Relaxed structures: R-3m Ge4As2Te7(0001) on P42/nmc HfO2(001)

5 cells of Ge4As2Te7(0001) on 6 of HfO2(001), with [10-10] along [100]; the film is strained by +3.2% and −0.6% in the plane and −0.6% along its normal. The learned potential PET-MAD placed the film on the substrate, for up to three pairs of terminations. DFT then relaxed up to 6 Å on each side of the interface, with the rest of the substrate held and the rest of the film rigid, and the same atoms of each slab alone.

The interface (10 As, 20 Ge, 42 Hf, 84 O and 35 Te atoms), relaxed in r2SCAN+rVV10:
191
Lattice="-7.1284 0 0 -3.5642 -10.6927 0 0 0 53.76" pbc="T T F"
O -8.937 -10.685 6.535
O -5.373 -10.685 6.535
O -8.937 -7.121 6.535
O -5.373 -7.121 6.535
O -5.373 -3.557 6.535
O -1.809 -3.557 6.535
Hf -8.933 -8.903 7.479
Hf -5.369 -8.903 7.479
Hf -5.369 -5.339 7.479
Hf -1.805 -5.339 7.479
Hf -5.369 -1.775 7.479
Hf -1.805 -1.775 7.479
O -7.15 -8.902 8.413
O -3.586 -8.902 8.413
O -7.15 -5.337 8.413
O -3.586 -5.337 8.413
O -7.15 -1.773 8.413
O -3.586 -1.773 8.413
O -8.932 -10.686 9.144
O -5.367 -10.686 9.144
O -8.932 -7.122 9.144
O -5.367 -7.122 9.144
O -5.367 -3.558 9.144
O -1.803 -3.558 9.144
Hf -7.152 -7.128 10.117
Hf -3.588 -7.128 10.117
Hf -7.152 -3.563 10.117
Hf -3.588 -3.563 10.117
Hf -3.588 0.001 10.117
Hf -0.024 0.001 10.117
O -7.133 -8.91 11.116
O -3.569 -8.91 11.116
O -7.133 -5.346 11.116
O -3.569 -5.346 11.116
O -7.133 -1.781 11.116
O -3.569 -1.781 11.116
O -8.909 -7.128 11.714
O -5.345 -7.128 11.714
O -5.345 -3.564 11.714
O -1.78 -3.564 11.714
O -5.345 0 11.714
O -1.78 0 11.714
Hf -8.911 -8.911 12.727
Hf -5.346 -8.911 12.727
Hf -5.346 -5.346 12.727
Hf -1.782 -5.346 12.727
Hf -5.346 -1.782 12.727
Hf -1.782 -1.782 12.727
O -7.128 -8.911 13.766
O -3.564 -8.911 13.766
O -7.128 -5.346 13.766
O -3.564 -5.346 13.766
O -7.128 -1.782 13.766
O -3.564 -1.782 13.766
O -8.911 -7.128 14.265
O -5.346 -7.128 14.265
O -5.346 -3.564 14.265
O -1.782 -3.564 14.265
O -5.346 0 14.265
O -1.782 0 14.265
Hf -7.128 -7.128 15.304
Hf -3.564 -7.128 15.304
Hf -7.128 -3.564 15.304
Hf -3.564 -3.564 15.304
Hf -3.564 0 15.304
Hf 0 0 15.304
O -7.128 -8.911 16.342
O -3.564 -8.911 16.342
O -7.128 -5.346 16.342
O -3.564 -5.346 16.342
O -7.128 -1.782 16.342
O -3.564 -1.782 16.342
O -8.911 -7.128 16.841
O -5.346 -7.128 16.841
O -5.346 -3.564 16.841
O -1.782 -3.564 16.841
O -5.346 0 16.841
O -1.782 0 16.841
Hf -8.911 -8.911 17.88
Hf -5.346 -8.911 17.88
Hf -5.346 -5.346 17.88
Hf -1.782 -5.346 17.88
Hf -5.346 -1.782 17.88
Hf -1.782 -1.782 17.88
O -7.129 -8.89 18.89
O -3.566 -8.895 18.892
O -7.131 -5.347 18.89
O -3.565 -5.348 18.893
O -7.124 -1.776 18.897
O -3.56 -1.771 18.89
O -8.932 -10.673 19.47
O -5.368 -10.675 19.474
O -8.918 -7.121 19.509
O -5.35 -7.117 19.503
O -5.365 -3.566 19.465
O -1.806 -3.563 19.478
Hf -7.134 -10.69 20.472
Hf -3.569 -10.691 20.47
Hf -7.107 -7.121 20.479
Hf -3.546 -7.124 20.49
Hf -7.131 -3.554 20.466
Hf -3.572 -3.557 20.477
O -7.315 -8.905 21.433
O -3.764 -8.912 21.439
O -7.33 -5.335 21.429
O -3.749 -5.337 21.443
O -7.502 -1.777 21.412
O -3.937 -1.774 21.395
O -5.667 -3.551 22.186
O -2.129 -3.54 22.24
O -5.675 -0.005 22.203
O -2.122 -0.006 22.224
O -9.313 -7.127 22.315
O -5.728 -7.118 22.289
Hf -5.34 -1.781 23.107
Hf -1.763 -1.77 23.138
Hf -9.493 -8.944 23.171
Hf -5.926 -8.921 23.165
Hf -5.92 -5.306 23.154
Hf -2.362 -5.317 23.182
O -3.614 -1.761 24.04
O -4.11 -9.007 24.091
O -7.677 -8.944 24.075
O -4.12 -5.269 24.094
O -7.658 -5.248 24.071
O -7.139 -1.789 24.051
Te -9.371 -10.408 26.701
Te -5.799 -8.142 26.68
Te -2.261 -6.16 26.706
Te -5.791 -3.873 26.667
Te -2.157 -1.788 26.714
As -7.06 -10.626 28.199
As -3.49 -8.439 28.171
As -7.084 -6.334 28.206
As -3.537 -4.213 28.181
As -7.042 -2.008 28.213
Te -4.544 -6.054 30.05
Te -4.532 -10.322 30.08
Te -8.105 -8.19 30.052
Te -8.094 -3.903 30.086
Te -4.509 -1.774 30.065
Ge -9.302 -10.519 31.726
Ge -5.738 -8.38 31.726
Ge -2.174 -6.242 31.726
Ge -5.738 -4.103 31.726
Ge -2.174 -1.965 31.726
Te -6.851 -10.284 33.522
Te -3.287 -8.145 33.522
Te -6.851 -6.007 33.522
Te -3.287 -3.868 33.522
Te -6.851 -1.73 33.522
Ge -4.548 -10.492 35.183
Ge -8.112 -8.354 35.183
Ge -4.548 -6.215 35.183
Ge -8.112 -4.077 35.183
Ge -4.548 -1.938 35.183
Te -9.223 -10.292 36.966
Te -5.659 -8.153 36.966
Te -2.095 -6.015 36.966
Te -5.659 -3.876 36.966
Te -2.095 -1.738 36.966
Ge -6.927 -10.509 38.733
Ge -3.363 -8.371 38.733
Ge -6.927 -6.232 38.733
Ge -3.363 -4.094 38.733
Ge -6.927 -1.955 38.733
Te -4.46 -10.317 40.449
Te -8.024 -8.178 40.449
Te -4.46 -6.04 40.449
Te -8.024 -3.901 40.449
Te -4.46 -1.762 40.449
Ge -9.332 -10.539 42.206
Ge -5.767 -8.401 42.206
Ge -2.203 -6.262 42.206
Ge -5.767 -4.124 42.206
Ge -2.203 -1.985 42.206
Te -6.826 -10.349 43.874
Te -3.261 -8.211 43.874
Te -6.826 -6.072 43.874
Te -3.261 -3.934 43.874
Te -6.826 -1.795 43.874
As -4.482 -10.533 45.695
As -8.046 -8.395 45.695
As -4.482 -6.256 45.695
As -8.046 -4.117 45.695
As -4.482 -1.979 45.695
Te -9.146 -10.357 47.214
Te -5.582 -8.218 47.214
Te -9.146 -6.08 47.214
Te -5.582 -3.941 47.214
Te -2.018 -1.802 47.214

The strained slab of R-3m Ge4As2Te7(0001) alone (10 As, 20 Ge and 35 Te atoms), relaxed in r2SCAN+rVV10:
65
Lattice="-7.1284 0 0 -3.5642 -10.6927 0 0 0 33.6" pbc="T T F"
Te -9.342 -10.348 6.532
Te -5.778 -8.21 6.532
Te -2.213 -6.072 6.532
Te -5.778 -3.933 6.532
Te -2.213 -1.794 6.532
As -7.021 -10.605 8.037
As -3.457 -8.467 8.037
As -7.021 -6.328 8.037
As -3.457 -4.19 8.037
As -7.021 -2.051 8.037
Te -4.531 -10.316 9.904
Te -8.095 -8.178 9.904
Te -4.531 -6.039 9.904
Te -8.095 -3.901 9.904
Te -4.531 -1.762 9.904
Ge -9.296 -10.513 11.563
Ge -5.732 -8.375 11.563
Ge -2.168 -6.236 11.563
Ge -5.732 -4.098 11.563
Ge -2.168 -1.959 11.563
Te -6.845 -10.278 13.359
Te -3.281 -8.139 13.359
Te -6.845 -6.001 13.359
Te -3.281 -3.862 13.359
Te -6.845 -1.724 13.359
Ge -4.542 -10.487 15.02
Ge -8.106 -8.348 15.02
Ge -4.542 -6.21 15.02
Ge -8.106 -4.071 15.02
Ge -4.542 -1.933 15.02
Te -9.217 -10.286 16.803
Te -5.653 -8.148 16.803
Te -2.089 -6.009 16.803
Te -5.653 -3.871 16.803
Te -2.089 -1.732 16.803
Ge -6.921 -10.504 18.57
Ge -3.357 -8.365 18.57
Ge -6.921 -6.226 18.57
Ge -3.357 -4.088 18.57
Ge -6.921 -1.949 18.57
Te -4.454 -10.311 20.286
Te -8.018 -8.172 20.286
Te -4.454 -6.034 20.286
Te -8.018 -3.895 20.286
Te -4.454 -1.757 20.286
Ge -9.326 -10.534 22.043
Ge -5.761 -8.395 22.043
Ge -2.197 -6.257 22.043
Ge -5.761 -4.118 22.043
Ge -2.197 -1.98 22.043
Te -6.82 -10.344 23.712
Te -3.255 -8.205 23.712
Te -6.82 -6.067 23.712
Te -3.255 -3.928 23.712
Te -6.82 -1.79 23.712
As -4.476 -10.527 25.532
As -8.04 -8.389 25.532
As -4.476 -6.25 25.532
As -8.04 -4.112 25.532
As -4.476 -1.973 25.532
Te -9.14 -10.351 27.051
Te -5.576 -8.212 27.051
Te -9.14 -6.074 27.051
Te -5.576 -3.935 27.051
Te -2.012 -1.797 27.051
